Relaxed structures from a DFT study of an adlayer of atomic Cl on Ni/Si-terminated NiSi(111)

They can include metastable forms and reference structures, such as a clean host or a free molecule. Learned potentials proposed many of the starting structures, and made any amorphous part.

A slab (Cl14Ni42Si48), relaxed in rev-vdW-DF2 with the first 51 atoms held:
104
Lattice="12.2077 0 0 -3.6401 9.4845 0 0 0 25" pbc="T T F"
Si 10.925 0.632 6
Si 5.643 3.794 6
Si 0.36 6.955 6
Ni 10.224 2.833 6.214
Ni 4.942 5.995 6.214
Ni -0.341 9.156 6.214
Si 5.426 0.475 6.349
Si 0.144 3.637 6.349
Si 7.069 6.798 6.349
Si 1.746 1.488 6.425
Si 8.671 4.65 6.425
Si 3.389 7.811 6.425
Ni 3.874 2.291 6.56
Ni -1.409 5.453 6.56
Ni 5.516 8.614 6.56
Si 8.455 1.331 6.774
Si 3.172 4.492 6.774
Si -2.11 7.654 6.774
Ni 6.365 2.25 7.511
Ni 1.083 5.412 7.511
Ni 8.008 8.573 7.511
Ni -0.119 1.743 7.78
Ni 6.806 4.905 7.78
Ni 1.523 8.066 7.78
Si 9.998 2.662 8.517
Si 4.716 5.824 8.517
Si -0.567 8.985 8.517
Ni 2.372 1.702 8.731
Ni 9.297 4.863 8.731
Ni 4.015 8.025 8.731
Si 6.102 0.357 8.942
Si 4.499 2.505 8.866
Si 0.82 3.518 8.942
Si -0.783 5.667 8.866
Si 7.745 6.68 8.942
Si 6.142 8.828 8.866
Ni 8.229 1.16 9.077
Ni 2.947 4.321 9.077
Ni -2.336 7.483 9.077
Si 0.603 0.2 9.291
Si 7.528 3.361 9.291
Si 2.246 6.522 9.291
Ni 10.721 1.119 10.028
Ni 5.438 4.28 10.028
Ni 0.156 7.441 10.028
Ni 4.236 0.612 10.296
Ni -1.046 3.773 10.296
Ni 5.879 6.934 10.296
Si 2.147 1.531 11.033
Si 9.072 4.692 11.033
Si 3.789 7.854 11.033
Ni 6.73 0.568 11.249
Ni 1.383 3.733 11.208
Ni 8.337 6.891 11.301
Si 8.88 1.414 11.364
Si 3.536 4.538 11.366
Si -1.743 7.694 11.39
Si 6.897 8.722 11.365
Si 5.118 2.36 11.547
Si -0.136 5.576 11.454
Ni 2.032 6.342 11.542
Ni 0.436 0.037 11.569
Ni 7.289 3.151 11.621
Si 6.617 5.355 11.709
Si -0.388 2.208 11.811
Si 1.357 8.53 11.856
Ni 4.551 6.244 12.487
Ni -0.723 9.432 12.52
Ni 5.09 8.851 12.694
Ni 3.2 2.737 12.825
Ni 9.686 3.134 12.788
Ni -2.059 5.809 12.87
Si 7.102 0.953 13.485
Si 1.173 3.589 13.504
Ni 7.501 8.677 13.542
Ni 0.495 5.724 13.683
Ni 5.584 2.539 13.799
Ni 6.272 4.903 13.818
Si 1.625 1.171 13.896
Ni -0.511 2.017 14.035
Si 3.788 4.706 14.01
Si -1.16 7.532 13.966
Si 9.605 0.998 14.121
Si 8.192 6.183 14.062
Si 5.89 7.162 14.144
Ni 0.933 8.244 14.077
Si 7.866 3.336 14.168
Si -1.167 4.278 14.341
Cl 3.055 8.516 14.617
Cl -2.965 8.801 14.911
Si 4.644 0.878 14.969
Si 2.03 5.608 15.412
Cl 5.078 3.962 15.685
Cl 2.708 1.322 15.906
Cl -0.428 7.667 16.038
Cl 9.098 0.562 16.09
Cl -0.309 1.669 16.23
Cl 7.988 3.303 16.248
Cl 8.456 6.406 16.161
Cl 5.41 7.035 16.156
Cl -1.33 4.579 16.355
Cl 1.77 3.993 16.699
Cl 5.51 0.85 16.897
Cl 2.424 6.903 17.031

A slab (Cl14Ni42Si48), relaxed in rev-vdW-DF2 with the first 51 atoms held:
104
Lattice="12.2077 0 0 -3.6401 9.4845 0 0 0 25" pbc="T T F"
Si 10.925 0.632 6
Si 5.643 3.794 6
Si 0.36 6.955 6
Ni 10.224 2.833 6.214
Ni 4.942 5.995 6.214
Ni -0.341 9.156 6.214
Si 5.426 0.475 6.349
Si 0.144 3.637 6.349
Si 7.069 6.798 6.349
Si 1.746 1.488 6.425
Si 8.671 4.65 6.425
Si 3.389 7.811 6.425
Ni 3.874 2.291 6.56
Ni -1.409 5.453 6.56
Ni 5.516 8.614 6.56
Si 8.455 1.331 6.774
Si 3.172 4.492 6.774
Si -2.11 7.654 6.774
Ni 6.365 2.25 7.511
Ni 1.083 5.412 7.511
Ni 8.008 8.573 7.511
Ni -0.119 1.743 7.78
Ni 6.806 4.905 7.78
Ni 1.523 8.066 7.78
Si 9.998 2.662 8.517
Si 4.716 5.824 8.517
Si -0.567 8.985 8.517
Ni 2.372 1.702 8.731
Ni 9.297 4.863 8.731
Ni 4.015 8.025 8.731
Si 6.102 0.357 8.942
Si 4.499 2.505 8.866
Si 0.82 3.518 8.942
Si -0.783 5.667 8.866
Si 7.745 6.68 8.942
Si 6.142 8.828 8.866
Ni 8.229 1.16 9.077
Ni 2.947 4.321 9.077
Ni -2.336 7.483 9.077
Si 0.603 0.2 9.291
Si 7.528 3.361 9.291
Si 2.246 6.522 9.291
Ni 10.721 1.119 10.028
Ni 5.438 4.28 10.028
Ni 0.156 7.441 10.028
Ni 4.236 0.612 10.296
Ni -1.046 3.773 10.296
Ni 5.879 6.934 10.296
Si 2.147 1.531 11.033
Si 9.072 4.692 11.033
Si 3.789 7.854 11.033
Ni 1.371 3.739 11.242
Ni 6.73 0.598 11.255
Ni 8.325 6.873 11.32
Si 8.895 1.408 11.355
Si 3.506 4.548 11.364
Si -0.13 5.561 11.388
Si -1.756 7.679 11.373
Si 6.912 8.722 11.36
Si 5.092 2.391 11.457
Ni 0.444 0.045 11.578
Ni 7.285 3.152 11.603
Ni 2.019 6.389 11.604
Si 6.561 5.353 11.73
Si -0.369 2.221 11.831
Si 1.381 8.59 11.824
Ni -0.699 9.396 12.481
Ni 4.412 6.251 12.673
Ni 5.117 8.838 12.681
Ni 3.166 2.644 12.807
Ni 9.677 3.11 12.787
Ni -2.036 5.78 12.832
Si 7.197 0.969 13.466
Ni 0.413 5.661 13.55
Ni 7.542 8.676 13.536
Ni 5.616 2.493 13.667
Si 1.591 1.144 13.804
Ni 6.283 4.935 13.85
Si -1.123 7.524 13.9
Ni -0.524 1.936 14.036
Si 4.069 4.322 13.977
Si 8.229 6.171 14.036
Ni 1.024 8.204 14.034
Si 1.423 3.682 14.137
Si 9.609 0.981 14.153
Si 7.833 3.348 14.16
Si 2.479 6.128 14.25
Si 5.919 7.204 14.177
Si -1.163 4.179 14.301
Cl 3.083 8.707 14.736
Cl -2.874 8.715 14.87
Si 4.663 0.916 14.987
Cl 2.74 1.114 15.921
Cl -0.292 7.456 15.927
Cl 4.813 4.131 15.962
Cl 9.006 0.692 16.123
Cl 8.555 6.367 16.127
Cl -0.35 1.436 16.211
Cl 7.805 3.36 16.24
Cl 1.627 3.724 16.227
Cl 5.613 7.194 16.216
Cl -1.401 4.4 16.32
Cl 2.624 6.48 16.359
Cl 5.505 0.875 16.938
